Relaxed structures from a DFT study of W at the Σ11 (113)[1-10] symmetric tilt grain boundary in fcc Cu

They can include metastable forms and reference structures, such as a clean host or a free molecule. Learned potentials proposed many of the starting structures, and made any amorphous part.

A periodic cell (Cu175W), relaxed in r2SCAN with the first 24 atoms held:
176
Lattice="5.0567 -8.3857 0 5.0567 8.3857 0 0 0 24.0057" pbc="T T T"
Cu 5.689 -6.271 0
Cu 1.896 -2.078 0
Cu 4.424 -2.078 0
Cu 6.953 -2.078 0
Cu 3.16 2.115 0
Cu 5.689 2.115 0
Cu 8.217 2.115 0
Cu 4.424 6.308 0
Cu 3.16 -3.997 1.195
Cu 5.689 -3.997 1.195
Cu 1.896 0.196 1.195
Cu 4.425 0.196 1.195
Cu 6.953 0.196 1.195
Cu 9.481 0.196 1.195
Cu 3.16 4.389 1.195
Cu 5.689 4.389 1.195
Cu 3.16 -3.997 22.811
Cu 5.689 -3.997 22.811
Cu 1.896 0.196 22.811
Cu 4.425 0.196 22.811
Cu 6.953 0.196 22.811
Cu 9.481 0.196 22.811
Cu 3.16 4.389 22.811
Cu 5.689 4.389 22.811
Cu 4.428 -5.914 2.202
Cu 3.163 -1.72 2.199
Cu 5.692 -1.72 2.201
Cu 8.219 -1.72 2.201
Cu 1.899 2.474 2.198
Cu 4.427 2.472 2.201
Cu 6.955 2.471 2.191
Cu 5.69 6.666 2.2
Cu 4.431 -3.619 3.323
Cu 6.958 -3.62 3.324
Cu 0.637 0.572 3.32
Cu 3.165 0.572 3.32
Cu 5.695 0.572 3.324
Cu 8.221 0.571 3.324
Cu 4.428 4.766 3.323
Cu 6.958 4.768 3.323
Cu 5.698 -5.531 4.366
Cu 1.904 -1.336 4.367
Cu 4.433 -1.335 4.368
Cu 6.961 -1.34 4.371
Cu 3.169 2.855 4.366
Cu 5.702 2.856 4.355
Cu 8.223 2.856 4.355
Cu 4.432 7.051 4.368
Cu 3.172 -3.235 5.463
Cu 5.698 -3.233 5.468
Cu 1.907 0.956 5.46
Cu 4.438 0.958 5.463
Cu 6.965 0.956 5.465
Cu 9.491 0.958 5.463
Cu 3.172 5.153 5.469
Cu 5.698 5.151 5.464
Cu 4.432 -5.144 6.51
Cu 6.967 -5.134 6.513
Cu 0.645 -0.948 6.521
Cu 3.176 -0.947 6.518
Cu 5.705 -0.946 6.527
Cu 8.23 -0.947 6.528
Cu 4.446 3.241 6.507
Cu 6.968 3.238 6.508
Cu 5.711 -7.038 7.609
Cu 1.912 -2.853 7.608
Cu 4.436 -2.844 7.617
Cu 6.969 -2.843 7.628
Cu 3.174 1.345 7.606
Cu 5.705 1.345 7.622
Cu 8.236 1.346 7.624
Cu 4.444 5.54 7.618
Cu 3.169 -4.76 8.654
Cu 5.696 -4.761 8.655
Cu 1.916 -0.58 8.662
Cu 4.435 -0.553 8.665
Cu 6.972 -0.556 8.676
Cu 9.51 -0.55 8.665
Cu 3.187 3.621 8.651
Cu 5.718 3.624 8.65
Cu 4.449 -6.666 9.798
Cu 3.17 -2.468 9.788
Cu 5.689 -2.447 9.791
Cu 8.258 -2.446 9.79
Cu 1.919 1.694 9.78
Cu 4.442 1.717 9.793
Cu 6.973 1.727 9.796
Cu 5.72 5.916 9.788
Cu 4.406 -4.395 10.792
Cu 0.656 -0.212 10.81
Cu 3.182 -0.212 10.811
Cu 5.707 -0.186 10.813
Cu 8.243 -0.185 10.813
Cu 4.488 3.985 10.783
Cu 6.975 3.991 10.799
W 6.977 -4.383 10.876
Cu 5.711 -6.351 12.03
Cu 1.925 -2.134 12.006
Cu 4.454 -2.126 12.007
Cu 6.978 -2.082 12.037
Cu 3.196 2.036 12.027
Cu 5.722 2.073 12.008
Cu 8.243 2.076 12.008
Cu 4.45 6.259 12.003
Cu 4.477 -4.401 13.193
Cu 0.655 -0.229 13.209
Cu 3.195 -0.228 13.209
Cu 5.711 -0.181 13.207
Cu 8.254 -0.182 13.207
Cu 4.433 3.985 13.186
Cu 6.983 3.989 13.191
Cu 6.982 -4.4 13.321
Cu 4.455 -6.672 14.224
Cu 3.187 -2.494 14.214
Cu 5.709 -2.467 14.224
Cu 8.251 -2.467 14.223
Cu 1.924 1.691 14.238
Cu 4.449 1.715 14.223
Cu 6.98 1.725 14.214
Cu 5.715 5.891 14.212
Cu 3.186 -4.769 15.332
Cu 1.92 -0.587 15.342
Cu 4.447 -0.578 15.339
Cu 6.978 -0.571 15.334
Cu 9.509 -0.578 15.339
Cu 5.712 3.617 15.329
Cu 5.699 -4.775 15.378
Cu 3.199 3.61 15.378
Cu 5.707 -7.06 16.395
Cu 1.917 -2.86 16.386
Cu 4.441 -2.856 16.383
Cu 6.974 -2.861 16.387
Cu 3.184 1.326 16.395
Cu 5.711 1.337 16.384
Cu 8.236 1.335 16.384
Cu 4.449 5.529 16.384
Cu 4.433 -5.152 17.495
Cu 6.971 -5.161 17.495
Cu 0.65 -0.961 17.488
Cu 3.178 -0.961 17.487
Cu 5.707 -0.958 17.482
Cu 8.234 -0.958 17.481
Cu 4.452 3.235 17.496
Cu 6.97 3.238 17.481
Cu 3.174 -3.242 18.539
Cu 5.701 -3.244 18.539
Cu 1.91 0.943 18.547
Cu 9.492 0.949 18.541
Cu 4.44 0.95 18.542
Cu 6.966 0.95 18.538
Cu 3.175 5.142 18.54
Cu 5.702 5.144 18.54
Cu 5.697 -5.538 19.64
Cu 1.907 -1.346 19.642
Cu 4.436 -1.343 19.639
Cu 6.963 -1.341 19.637
Cu 3.171 2.849 19.641
Cu 5.703 2.85 19.643
Cu 8.223 2.849 19.642
Cu 4.433 7.043 19.639
Cu 4.43 -3.625 20.683
Cu 6.959 -3.623 20.682
Cu 0.636 0.567 20.684
Cu 3.167 0.567 20.684
Cu 5.695 0.57 20.684
Cu 8.223 0.569 20.683
Cu 4.431 4.761 20.684
Cu 6.959 4.76 20.68
Cu 4.427 -5.914 21.805
Cu 3.163 -1.722 21.806
Cu 5.692 -1.721 21.805
Cu 8.22 -1.722 21.805
Cu 1.899 2.471 21.804
Cu 4.427 2.471 21.806
Cu 6.955 2.471 21.812
Cu 5.691 6.664 21.806

A slab (Cu175W), relaxed in r2SCAN with the first 24 atoms held:
176
Lattice="5.0567 -8.3857 0 5.0567 8.3857 0 0 0 35.59" pbc="T T F"
Cu 3.157 -3.975 16.061
Cu 5.686 -3.975 16.061
Cu 1.893 0.218 16.061
Cu 4.422 0.218 16.061
Cu 6.95 0.218 16.061
Cu 9.479 0.218 16.061
Cu 3.157 4.411 16.061
Cu 5.686 4.411 16.061
Cu 5.686 -6.247 17.254
Cu 1.893 -2.054 17.254
Cu 4.422 -2.054 17.254
Cu 6.95 -2.054 17.254
Cu 3.158 2.139 17.254
Cu 5.686 2.139 17.254
Cu 8.214 2.139 17.254
Cu 4.422 6.332 17.254
Cu 3.157 -3.977 18.452
Cu 5.686 -3.977 18.452
Cu 1.893 0.216 18.452
Cu 4.422 0.216 18.452
Cu 6.95 0.216 18.452
Cu 9.479 0.216 18.452
Cu 3.157 4.409 18.452
Cu 5.686 4.409 18.452
Cu 4.448 -4.37 6.508
Cu 6.976 -4.369 6.508
Cu 0.655 -0.177 6.508
Cu 3.183 -0.177 6.508
Cu 5.712 -0.176 6.508
Cu 8.24 -0.176 6.508
Cu 4.447 4.016 6.508
Cu 6.976 4.016 6.509
Cu 4.448 -6.657 7.434
Cu 3.183 -2.464 7.433
Cu 5.712 -2.464 7.433
Cu 8.24 -2.464 7.432
Cu 1.92 1.73 7.43
Cu 4.448 1.729 7.433
Cu 6.976 1.729 7.434
Cu 5.712 5.922 7.433
Cu 3.182 -4.776 8.56
Cu 5.71 -4.776 8.56
Cu 1.918 -0.583 8.561
Cu 4.446 -0.583 8.56
Cu 6.974 -0.583 8.56
Cu 9.502 -0.583 8.561
Cu 3.182 3.61 8.56
Cu 5.71 3.61 8.56
Cu 5.708 -7.044 9.624
Cu 1.915 -2.851 9.625
Cu 4.443 -2.851 9.625
Cu 6.971 -2.851 9.625
Cu 3.178 1.342 9.624
Cu 5.707 1.342 9.626
Cu 8.236 1.342 9.626
Cu 4.443 5.535 9.625
Cu 4.44 -5.134 10.71
Cu 6.968 -5.134 10.709
Cu 0.646 -0.941 10.71
Cu 3.175 -0.941 10.71
Cu 5.704 -0.941 10.71
Cu 8.231 -0.941 10.71
Cu 4.439 3.251 10.71
Cu 6.968 3.252 10.71
Cu 3.17 -3.224 11.783
Cu 5.699 -3.225 11.783
Cu 1.906 0.969 11.784
Cu 4.433 0.969 11.782
Cu 6.962 0.969 11.784
Cu 9.492 0.969 11.782
Cu 3.17 5.161 11.783
Cu 5.698 5.161 11.782
Cu 5.695 -5.515 12.87
Cu 1.902 -1.322 12.87
Cu 4.431 -1.322 12.871
Cu 6.959 -1.322 12.871
Cu 3.166 2.871 12.871
Cu 5.695 2.871 12.871
Cu 8.223 2.871 12.871
Cu 4.43 7.064 12.871
Cu 4.427 -3.604 13.929
Cu 6.955 -3.605 13.929
Cu 0.634 0.588 13.929
Cu 3.163 0.588 13.929
Cu 5.69 0.589 13.928
Cu 8.22 0.589 13.928
Cu 4.427 4.782 13.929
Cu 6.955 4.781 13.928
Cu 4.425 -5.892 15.045
Cu 3.161 -1.7 15.045
Cu 5.69 -1.7 15.046
Cu 8.217 -1.7 15.047
Cu 1.896 2.492 15.046
Cu 4.424 2.494 15.045
Cu 6.953 2.493 15.046
Cu 5.689 6.686 15.046
Cu 4.427 -5.893 19.461
Cu 3.16 -1.701 19.459
Cu 5.69 -1.702 19.464
Cu 8.218 -1.703 19.463
Cu 1.897 2.49 19.462
Cu 4.424 2.492 19.461
Cu 6.954 2.494 19.461
Cu 5.69 6.684 19.459
Cu 4.429 -3.603 20.588
Cu 6.957 -3.608 20.59
Cu 0.637 0.587 20.587
Cu 3.165 0.587 20.587
Cu 5.698 0.588 20.58
Cu 8.219 0.588 20.58
Cu 4.429 4.783 20.588
Cu 6.958 4.781 20.59
Cu 5.696 -5.514 21.639
Cu 1.905 -1.323 21.632
Cu 4.432 -1.324 21.635
Cu 6.962 -1.324 21.635
Cu 3.169 2.871 21.638
Cu 5.697 2.87 21.633
Cu 8.226 2.869 21.633
Cu 4.434 7.062 21.636
Cu 3.172 -3.223 22.736
Cu 5.702 -3.224 22.739
Cu 1.908 0.975 22.728
Cu 4.443 0.964 22.724
Cu 6.965 0.961 22.731
Cu 9.486 0.964 22.725
Cu 3.17 5.162 22.74
Cu 5.7 5.163 22.736
Cu 4.435 -5.13 23.795
Cu 6.968 -5.13 23.805
Cu 0.653 -0.937 23.796
Cu 3.171 -0.94 23.795
Cu 5.7 -0.94 23.803
Cu 8.236 -0.939 23.803
Cu 6.968 3.246 23.789
Cu 4.443 3.256 23.796
Cu 5.696 -7.044 24.879
Cu 1.913 -2.862 24.892
Cu 4.435 -2.837 24.89
Cu 6.971 -2.841 24.897
Cu 3.191 1.339 24.878
Cu 5.71 1.342 24.886
Cu 8.231 1.344 24.885
Cu 4.449 5.552 24.892
Cu 3.175 -4.767 25.962
Cu 5.694 -4.743 25.967
Cu 1.919 -0.589 25.97
Cu 4.444 -0.574 25.977
Cu 6.975 -0.569 25.964
Cu 9.504 -0.572 25.978
Cu 3.196 3.642 25.966
Cu 5.716 3.616 25.962
Cu 6.979 1.683 27.032
Cu 4.425 -6.7 27.063
Cu 3.188 -2.509 27.052
Cu 5.716 -2.492 27.056
Cu 8.237 -2.491 27.056
W 1.921 1.719 27.131
Cu 4.475 1.685 27.062
Cu 5.708 5.876 27.051
Cu 4.438 -4.402 28.166
Cu 6.979 -4.341 28.233
Cu 0.65 -0.227 28.215
Cu 3.193 -0.228 28.215
Cu 5.719 -0.203 28.171
Cu 8.239 -0.202 28.173
Cu 4.463 3.982 28.163
Cu 6.98 3.984 28.162
Cu 1.922 -2.144 29.111
Cu 4.468 -2.138 29.124
Cu 6.978 -2.056 29.134
Cu 5.745 2.076 29.106
Cu 8.217 2.077 29.107
Cu 4.433 6.245 29.123
Cu 5.698 -6.279 29.217
Cu 3.206 2.107 29.217

A slab (Cu175W), relaxed in r2SCAN with the first 24 atoms held:
176
Lattice="5.0567 -8.3857 0 5.0567 8.3857 0 0 0 35.59" pbc="T T F"
Cu 3.157 -3.975 16.061
Cu 5.686 -3.975 16.061
Cu 1.893 0.218 16.061
Cu 4.422 0.218 16.061
Cu 6.95 0.218 16.061
Cu 9.479 0.218 16.061
Cu 3.157 4.411 16.061
Cu 5.686 4.411 16.061
Cu 5.686 -6.247 17.254
Cu 1.893 -2.054 17.254
Cu 4.422 -2.054 17.254
Cu 6.95 -2.054 17.254
Cu 3.158 2.139 17.254
Cu 5.686 2.139 17.254
Cu 8.214 2.139 17.254
Cu 4.422 6.332 17.254
Cu 3.157 -3.977 18.452
Cu 5.686 -3.977 18.452
Cu 1.893 0.216 18.452
Cu 4.422 0.216 18.452
Cu 6.95 0.216 18.452
Cu 9.479 0.216 18.452
Cu 3.157 4.409 18.452
Cu 5.686 4.409 18.452
Cu 4.448 -4.371 6.507
Cu 6.977 -4.371 6.507
Cu 0.656 -0.178 6.507
Cu 3.184 -0.178 6.507
Cu 5.712 -0.178 6.507
Cu 8.241 -0.178 6.507
Cu 4.448 4.015 6.508
Cu 6.977 4.015 6.508
Cu 4.448 -6.658 7.431
Cu 3.184 -2.465 7.431
Cu 5.713 -2.465 7.432
Cu 8.24 -2.465 7.432
Cu 1.92 1.728 7.433
Cu 4.449 1.728 7.432
Cu 6.977 1.728 7.432
Cu 5.713 5.921 7.432
Cu 3.182 -4.777 8.56
Cu 5.71 -4.777 8.56
Cu 1.918 -0.584 8.56
Cu 4.446 -0.584 8.56
Cu 6.975 -0.584 8.56
Cu 9.503 -0.584 8.56
Cu 3.182 3.609 8.56
Cu 5.71 3.609 8.56
Cu 5.707 -7.045 9.624
Cu 1.915 -2.852 9.624
Cu 4.443 -2.852 9.624
Cu 6.972 -2.852 9.625
Cu 3.18 1.341 9.624
Cu 5.707 1.341 9.624
Cu 8.236 1.341 9.624
Cu 4.443 5.534 9.624
Cu 4.44 -5.135 10.71
Cu 6.968 -5.135 10.709
Cu 0.647 -0.942 10.709
Cu 3.176 -0.942 10.71
Cu 5.704 -0.942 10.71
Cu 8.232 -0.942 10.71
Cu 4.44 3.251 10.71
Cu 6.968 3.251 10.71
Cu 3.171 -3.225 11.782
Cu 5.698 -3.225 11.783
Cu 1.906 0.968 11.781
Cu 4.435 0.968 11.783
Cu 6.963 0.968 11.782
Cu 9.491 0.968 11.783
Cu 3.171 5.16 11.783
Cu 5.699 5.161 11.782
Cu 5.695 -5.515 12.87
Cu 1.902 -1.323 12.87
Cu 4.431 -1.323 12.871
Cu 6.959 -1.322 12.871
Cu 3.166 2.871 12.871
Cu 5.695 2.87 12.871
Cu 8.223 2.87 12.871
Cu 4.431 7.063 12.871
Cu 4.427 -3.605 13.929
Cu 6.956 -3.605 13.928
Cu 0.635 0.588 13.928
Cu 3.162 0.588 13.928
Cu 5.691 0.588 13.929
Cu 8.22 0.588 13.929
Cu 4.428 4.781 13.929
Cu 6.956 4.781 13.927
Cu 4.425 -5.893 15.045
Cu 3.161 -1.7 15.046
Cu 5.689 -1.7 15.046
Cu 8.218 -1.7 15.046
Cu 1.897 2.493 15.046
Cu 4.425 2.493 15.045
Cu 6.953 2.493 15.047
Cu 5.69 6.686 15.045
Cu 4.425 -5.894 19.465
Cu 3.161 -1.701 19.46
Cu 5.69 -1.7 19.46
Cu 8.218 -1.7 19.46
Cu 1.897 2.493 19.459
Cu 4.425 2.491 19.465
Cu 6.954 2.492 19.457
Cu 5.69 6.685 19.461
Cu 4.431 -3.603 20.585
Cu 6.958 -3.603 20.585
Cu 0.638 0.59 20.587
Cu 3.164 0.59 20.586
Cu 5.694 0.59 20.587
Cu 8.222 0.59 20.587
Cu 4.429 4.781 20.586
Cu 6.958 4.784 20.587
Cu 5.698 -5.514 21.637
Cu 1.905 -1.321 21.637
Cu 4.434 -1.319 21.631
Cu 6.961 -1.323 21.635
Cu 3.167 2.872 21.636
Cu 5.7 2.872 21.633
Cu 8.223 2.872 21.633
Cu 4.432 7.066 21.631
Cu 3.174 -3.225 22.73
Cu 5.699 -3.223 22.732
Cu 1.908 0.971 22.734
Cu 4.438 0.971 22.733
Cu 6.965 0.969 22.731
Cu 9.492 0.971 22.731
Cu 3.173 5.164 22.732
Cu 5.699 5.162 22.731
Cu 4.442 -5.132 23.799
Cu 6.969 -5.121 23.802
Cu 0.646 -0.938 23.794
Cu 3.177 -0.939 23.793
Cu 5.704 -0.938 23.799
Cu 8.233 -0.937 23.8
Cu 4.439 3.253 23.8
Cu 6.968 3.255 23.799
Cu 5.711 -7.032 24.881
Cu 1.915 -2.851 24.879
Cu 4.439 -2.848 24.882
Cu 6.972 -2.844 24.883
Cu 5.71 1.349 24.886
Cu 3.177 1.351 24.88
Cu 8.236 1.351 24.887
Cu 4.449 5.537 24.883
Cu 3.182 -4.759 25.968
Cu 5.713 -4.756 25.995
Cu 1.917 -0.571 25.952
Cu 4.434 -0.556 25.951
Cu 6.974 -0.554 25.963
Cu 9.515 -0.553 25.951
Cu 3.181 3.628 25.993
Cu 5.712 3.624 25.968
Cu 4.45 -6.693 27.038
Cu 3.176 -2.493 27.036
Cu 5.698 -2.458 27.017
Cu 8.253 -2.457 27.016
Cu 1.919 1.688 27.037
Cu 4.445 1.691 27.037
Cu 6.977 1.707 27.038
Cu 5.719 5.892 27.035
Cu 4.424 -4.395 28.19
Cu 0.658 -0.207 28.157
Cu 3.183 -0.208 28.156
Cu 5.701 -0.169 28.154
Cu 8.255 -0.169 28.154
Cu 4.479 3.992 28.19
Cu 6.979 4.007 28.165
W 6.98 -4.341 28.257
Cu 5.698 -6.324 29.148
Cu 1.921 -2.099 29.1
Cu 4.477 -2.114 29.096
Cu 3.204 2.06 29.147
Cu 5.725 2.091 29.101
Cu 8.232 2.092 29.102
Cu 4.42 6.271 29.096
Cu 6.978 -2.007 29.156

A slab (Cu175W, net moment 2.6 μB), relaxed in r2SCAN with the first 24 atoms held:
176
Lattice="5.0567 -8.3857 0 5.0567 8.3857 0 0 0 35.59" pbc="T T F"
Cu 3.157 -3.975 16.061
Cu 5.686 -3.975 16.061
Cu 1.893 0.218 16.061
Cu 4.422 0.218 16.061
Cu 6.95 0.218 16.061
Cu 9.479 0.218 16.061
Cu 3.157 4.411 16.061
Cu 5.686 4.411 16.061
Cu 5.686 -6.247 17.254
Cu 1.893 -2.054 17.254
Cu 4.422 -2.054 17.254
Cu 6.95 -2.054 17.254
Cu 3.158 2.139 17.254
Cu 5.686 2.139 17.254
Cu 8.214 2.139 17.254
Cu 4.422 6.332 17.254
Cu 3.157 -3.977 18.452
Cu 5.686 -3.977 18.452
Cu 1.893 0.216 18.452
Cu 4.422 0.216 18.452
Cu 6.95 0.216 18.452
Cu 9.479 0.216 18.452
Cu 3.157 4.409 18.452
Cu 5.686 4.409 18.452
Cu 4.448 -4.37 6.507
Cu 6.977 -4.37 6.507
Cu 0.656 -0.177 6.507
Cu 3.184 -0.177 6.507
Cu 5.712 -0.177 6.507
Cu 8.241 -0.177 6.507
Cu 4.448 4.015 6.507
Cu 6.977 4.015 6.507
Cu 4.448 -6.657 7.432
Cu 3.184 -2.464 7.432
Cu 5.712 -2.464 7.431
Cu 8.241 -2.464 7.431
Cu 1.92 1.728 7.432
Cu 4.448 1.728 7.432
Cu 6.977 1.729 7.432
Cu 5.713 5.921 7.431
Cu 3.182 -4.776 8.559
Cu 5.71 -4.776 8.559
Cu 1.918 -0.584 8.56
Cu 4.446 -0.583 8.559
Cu 6.974 -0.583 8.559
Cu 9.503 -0.583 8.56
Cu 3.182 3.609 8.56
Cu 5.71 3.61 8.559
Cu 5.707 -7.044 9.624
Cu 1.915 -2.851 9.624
Cu 4.443 -2.851 9.624
Cu 6.972 -2.851 9.624
Cu 3.179 1.341 9.624
Cu 5.707 1.342 9.624
Cu 8.236 1.342 9.624
Cu 4.443 5.534 9.624
Cu 4.44 -5.134 10.709
Cu 6.968 -5.134 10.709
Cu 0.647 -0.942 10.71
Cu 3.175 -0.942 10.709
Cu 5.704 -0.942 10.709
Cu 8.232 -0.941 10.709
Cu 4.439 3.251 10.709
Cu 6.968 3.251 10.709
Cu 3.17 -3.224 11.782
Cu 5.699 -3.225 11.782
Cu 1.906 0.968 11.782
Cu 4.435 0.968 11.783
Cu 6.963 0.968 11.782
Cu 9.491 0.968 11.782
Cu 3.17 5.161 11.782
Cu 5.699 5.161 11.783
Cu 5.695 -5.515 12.871
Cu 1.902 -1.322 12.871
Cu 4.431 -1.322 12.87
Cu 6.959 -1.322 12.87
Cu 3.167 2.871 12.87
Cu 5.695 2.871 12.87
Cu 8.223 2.87 12.87
Cu 4.43 7.063 12.871
Cu 4.427 -3.605 13.928
Cu 6.955 -3.604 13.928
Cu 0.634 0.588 13.928
Cu 3.162 0.588 13.928
Cu 5.691 0.589 13.928
Cu 8.219 0.588 13.928
Cu 4.426 4.781 13.928
Cu 6.955 4.781 13.928
Cu 4.425 -5.893 15.046
Cu 3.161 -1.7 15.046
Cu 5.689 -1.7 15.045
Cu 8.217 -1.7 15.046
Cu 1.897 2.493 15.046
Cu 4.425 2.493 15.045
Cu 6.953 2.493 15.045
Cu 5.689 6.685 15.046
Cu 4.424 -5.894 19.461
Cu 3.161 -1.701 19.46
Cu 5.689 -1.701 19.462
Cu 8.217 -1.702 19.46
Cu 1.897 2.491 19.462
Cu 4.425 2.491 19.462
Cu 6.953 2.491 19.462
Cu 5.689 6.684 19.462
Cu 4.43 -3.604 20.588
Cu 6.957 -3.604 20.588
Cu 0.637 0.589 20.587
Cu 3.165 0.588 20.588
Cu 5.693 0.586 20.581
Cu 8.222 0.587 20.588
Cu 4.428 4.78 20.587
Cu 6.959 4.781 20.587
Cu 5.696 -5.515 21.637
Cu 1.905 -1.324 21.633
Cu 4.433 -1.324 21.636
Cu 6.96 -1.324 21.636
Cu 3.166 2.87 21.637
Cu 5.696 2.87 21.634
Cu 8.227 2.87 21.637
Cu 4.432 7.061 21.633
Cu 3.173 -3.225 22.735
Cu 5.699 -3.227 22.738
Cu 1.908 0.966 22.733
Cu 4.439 0.969 22.727
Cu 6.96 0.969 22.726
Cu 9.491 0.966 22.733
Cu 3.17 5.161 22.735
Cu 5.7 5.159 22.732
Cu 4.439 -5.131 23.807
Cu 6.966 -5.13 23.807
Cu 0.647 -0.944 23.795
Cu 3.181 -0.941 23.798
Cu 5.704 -0.941 23.801
Cu 8.226 -0.94 23.798
Cu 4.439 3.253 23.799
Cu 6.966 3.253 23.798
Cu 5.707 -7.037 24.873
Cu 1.919 -2.852 24.884
Cu 4.446 -2.847 24.895
Cu 6.969 -2.847 24.896
Cu 3.187 1.342 24.876
Cu 5.706 1.337 24.883
Cu 8.226 1.344 24.877
Cu 4.439 5.534 24.885
Cu 1.923 -0.571 25.947
Cu 9.499 -0.57 25.949
Cu 3.182 -4.757 25.97
Cu 5.709 -4.754 25.986
Cu 4.447 -0.566 25.977
Cu 6.976 -0.565 25.977
Cu 3.179 3.626 25.97
Cu 5.71 3.618 25.958
Cu 4.436 -6.69 27.014
Cu 3.182 -2.479 27.036
Cu 5.712 -2.484 27.047
Cu 8.242 -2.479 27.037
Cu 1.927 1.696 27.014
Cu 4.451 1.705 27.033
Cu 6.971 1.705 27.033
Cu 5.712 5.879 27.016
Cu 0.657 -0.228 28.125
Cu 4.447 -4.365 28.208
Cu 6.975 -4.365 28.208
Cu 3.174 -0.155 28.201
Cu 5.713 -0.171 28.17
Cu 8.252 -0.155 28.202
Cu 4.453 4.022 28.157
Cu 6.969 4.022 28.156
Cu 1.918 -2.091 29.088
Cu 4.445 -2.071 29.094
Cu 6.982 -2.071 29.094
Cu 3.223 2.141 29.116
Cu 5.71 2.109 29.1
Cu 8.197 2.14 29.117
Cu 4.452 6.296 29.088
W 5.709 -6.365 29.199
